Relaxed structures: F-43m GaSb(100) on Ima2 Sr2In2O5(100)

2 cells of GaSb(100) on 1 of Sr2In2O5(100), with [001] along [001]; the film is strained by −0.8% and −4.8% in the plane and +2.9% along its normal. The learned potential PET-MAD placed the film on the substrate, for up to three pairs of terminations. DFT then relaxed up to 6 Å on each side of the interface, with the rest of the substrate held and the rest of the film rigid, and the same atoms of each slab alone.

The interface (16 Ga, 12 In, 30 O, 16 Sb and 12 Sr atoms), relaxed in r2SCAN+rVV10:
86
Lattice="5.8194 0 0 0 6.0588 0 0 0 61.44" pbc="T T F"
O 2.901 3.75 6.764
In 2.843 5.621 7.099
O 2.644 0.558 8.782
O 5.486 2.569 8.975
Sr 3.045 2.961 9.158
Sr 0.003 0.275 9.454
O 1.442 4.578 10.785
O 4.338 4.659 10.797
In 5.775 3.071 10.986
In 2.863 0.038 11.129
O 1.397 1.531 11.334
O 4.327 1.492 11.415
Sr 2.935 3.174 12.751
Sr 0.026 5.915 12.751
O 5.522 3.508 13.244
O 2.612 5.58 13.244
In 3.099 0.377 15.016
O 5.189 0.711 15.016
O 2.279 2.318 15.016
In 0.189 2.652 15.016
O 5.522 3.508 16.787
O 2.612 5.58 16.787
Sr 2.935 3.174 17.281
Sr 0.026 5.915 17.281
O 4.338 1.479 18.712
O 1.429 1.55 18.712
In 2.86 0 18.979
In 5.77 3.029 18.979
O 1.429 4.509 19.246
O 4.338 4.579 19.246
Sr 0.026 0.144 20.677
Sr 2.935 2.885 20.677
O 2.612 0.479 21.171
O 5.522 2.551 21.171
In 0.189 3.407 22.942
O 2.279 3.741 22.942
O 5.189 5.347 22.942
In 3.099 5.682 22.942
O 2.612 0.479 24.714
O 5.522 2.551 24.714
Sr 0.021 0.147 25.2
Sr 2.956 2.863 25.182
O 1.458 4.451 26.532
O 4.373 4.606 26.817
In 5.767 3.032 26.895
In 2.829 6.038 26.902
O 4.267 1.538 27.092
O 1.347 1.476 27.171
Sr 2.781 3.092 28.599
Sr 5.762 5.99 28.621
O 2.521 5.545 29.053
O 0.261 3.529 29.17
O 4.322 1.562 30.134
Ga 5.505 2.821 30.731
In 2.993 0.169 30.899
Sb 1.254 1.591 32.461
Sb 4.348 4.435 32.471
Ga 2.799 3.016 34.016
Ga 5.729 6.027 34.012
Sb 4.255 1.483 35.572
Sb 1.364 4.532 35.591
Ga 5.719 3.009 37.142
Ga 2.809 6.038 37.142
Sb 1.354 1.494 38.712
Sb 4.264 4.524 38.712
Ga 2.809 3.009 40.283
Ga 5.719 6.038 40.283
Sb 4.264 1.494 41.854
Sb 1.354 4.524 41.854
Ga 5.719 3.009 43.425
Ga 2.809 6.038 43.425
Sb 1.354 1.494 44.996
Sb 4.264 4.524 44.996
Ga 2.809 3.009 46.567
Ga 5.719 6.038 46.567
Sb 4.264 1.494 48.138
Sb 1.354 4.524 48.138
Ga 5.719 3.009 49.709
Ga 2.809 6.038 49.709
Sb 1.37 1.489 51.271
Sb 4.254 4.534 51.272
Ga 2.809 3.012 52.889
Ga 5.722 6.04 52.88
Sb 4.541 1.76 54.526
Sb 1.093 4.273 54.526
Ga 2.812 6.051 54.669

The strained slab of F-43m GaSb(100) alone (16 Ga and 16 Sb atoms), relaxed in r2SCAN+rVV10:
32
Lattice="5.8194 0 0 0 6.0588 0 0 0 35.84" pbc="T T F"
Ga 5.72 3.009 6.715
Sb 1.633 1.23 6.812
Sb 3.989 4.79 6.812
Ga 2.81 3.011 8.481
Ga 5.72 6.04 8.473
Sb 4.274 1.501 10.068
Sb 1.346 4.521 10.068
Ga 5.721 3.01 11.629
Ga 2.812 6.039 11.629
Sb 1.357 1.495 13.2
Sb 4.267 4.524 13.2
Ga 2.812 3.01 14.771
Ga 5.721 6.039 14.771
Sb 4.267 1.495 16.342
Sb 1.357 4.524 16.342
Ga 5.721 3.01 17.913
Ga 2.812 6.039 17.913
Sb 1.357 1.495 19.484
Sb 4.267 4.524 19.484
Ga 2.812 3.01 21.055
Ga 5.721 6.039 21.055
Sb 4.267 1.495 22.626
Sb 1.357 4.524 22.626
Ga 5.721 3.01 24.197
Ga 2.812 6.039 24.197
Sb 1.372 1.49 25.758
Sb 4.256 4.534 25.759
Ga 2.812 3.012 27.376
Ga 5.725 6.041 27.368
Sb 4.544 1.76 29.014
Sb 1.095 4.274 29.013
Ga 2.815 6.051 29.157

The interface (16 Ga, 12 In, 30 O, 16 Sb and 12 Sr atoms), relaxed in r2SCAN+rVV10:
86
Lattice="5.8194 0 0 0 6.0588 0 0 0 64" pbc="T T F"
O 2.901 3.75 7.172
In 2.843 5.621 7.507
O 2.644 0.558 9.191
O 5.486 2.569 9.383
Sr 3.045 2.961 9.566
Sr 0.003 0.275 9.863
O 1.442 4.578 11.193
O 4.338 4.659 11.205
In 5.775 3.071 11.394
In 2.863 0.038 11.538
O 1.397 1.531 11.742
O 4.327 1.492 11.823
Sr 2.935 3.174 13.159
Sr 0.026 5.915 13.159
O 5.522 3.508 13.653
O 2.612 5.58 13.653
In 3.099 0.377 15.424
O 5.189 0.711 15.424
O 2.279 2.318 15.424
In 0.189 2.652 15.424
O 5.522 3.508 17.195
O 2.612 5.58 17.195
Sr 2.935 3.174 17.689
Sr 0.026 5.915 17.689
O 4.338 1.479 19.12
O 1.429 1.55 19.12
In 2.86 0 19.387
In 5.77 3.029 19.387
O 1.429 4.509 19.654
O 4.338 4.579 19.654
Sr 0.026 0.144 21.085
Sr 2.935 2.885 21.085
O 2.612 0.479 21.579
O 5.522 2.551 21.579
In 0.189 3.407 23.351
O 2.279 3.741 23.351
O 5.189 5.347 23.351
In 3.099 5.682 23.351
O 2.612 0.479 25.122
O 5.522 2.551 25.122
Sr 0.054 0.161 25.58
Sr 2.928 2.892 25.61
O 4.389 4.659 26.959
O 1.448 4.476 27.202
In 2.854 0.019 27.305
In 5.738 3.063 27.257
O 1.339 1.514 27.516
O 4.253 1.618 27.609
Sr 5.683 6.049 29.035
Sr 2.835 3.133 29.062
O 3.073 5.597 29.401
O 5.374 3.605 29.725
O 1.298 1.625 30.593
In 2.721 0.169 31.308
Sb 0.12 2.923 31.465
Ga 4.296 1.426 32.847
Ga 1.567 4.593 32.878
Sb 2.904 2.98 34.43
Sb 5.797 6.008 34.411
Ga 1.421 1.472 35.992
Ga 4.337 4.514 36.004
Sb 5.793 2.996 37.555
Sb 2.883 6.026 37.555
Ga 4.338 1.482 39.126
Ga 1.428 4.511 39.126
Sb 2.883 2.996 40.697
Sb 5.793 6.026 40.697
Ga 1.428 1.482 42.268
Ga 4.338 4.511 42.268
Sb 5.793 2.996 43.839
Sb 2.883 6.026 43.839
Ga 4.338 1.482 45.41
Ga 1.428 4.511 45.41
Sb 2.883 2.996 46.981
Sb 5.793 6.026 46.981
Ga 1.428 1.482 48.552
Ga 4.338 4.511 48.552
Sb 5.793 2.996 50.123
Sb 2.883 6.026 50.123
Ga 4.34 1.512 51.7
Ga 1.422 4.483 51.701
Sb 2.888 3.002 53.327
Sb 5.798 6.032 53.263
Ga 1.804 1.092 54.782
Ga 3.978 4.913 54.782
Sb 2.864 6.008 56.789

The strained slab of F-43m GaSb(100) alone (16 Ga and 16 Sb atoms), relaxed in r2SCAN+rVV10:
32
Lattice="5.8194 0 0 0 6.0588 0 0 0 40.32" pbc="T T F"
Sb 5.193 3.6 7.477
Ga 4.735 1.82 9.237
Ga 1.145 4.112 9.215
Sb 0.082 6.04 10.691
Sb 2.869 2.899 10.755
Ga 4.331 4.541 12.252
Ga 1.418 1.47 12.367
Sb 5.789 3.005 13.877
Sb 2.88 6.034 13.877
Ga 4.335 1.49 15.448
Ga 1.425 4.519 15.448
Sb 2.88 3.005 17.019
Sb 5.789 6.034 17.019
Ga 1.425 1.49 18.59
Ga 4.335 4.519 18.59
Sb 5.789 3.005 20.161
Sb 2.88 6.034 20.161
Ga 4.335 1.49 21.732
Ga 1.425 4.519 21.732
Sb 2.88 3.005 23.303
Sb 5.789 6.034 23.303
Ga 1.425 1.49 24.874
Ga 4.335 4.519 24.874
Sb 5.789 3.005 26.445
Sb 2.88 6.034 26.445
Ga 4.337 1.52 28.022
Ga 1.419 4.491 28.022
Sb 2.884 3.01 29.648
Sb 5.795 6.041 29.585
Ga 1.801 1.101 31.104
Ga 3.974 4.921 31.103
Sb 2.861 6.016 33.111
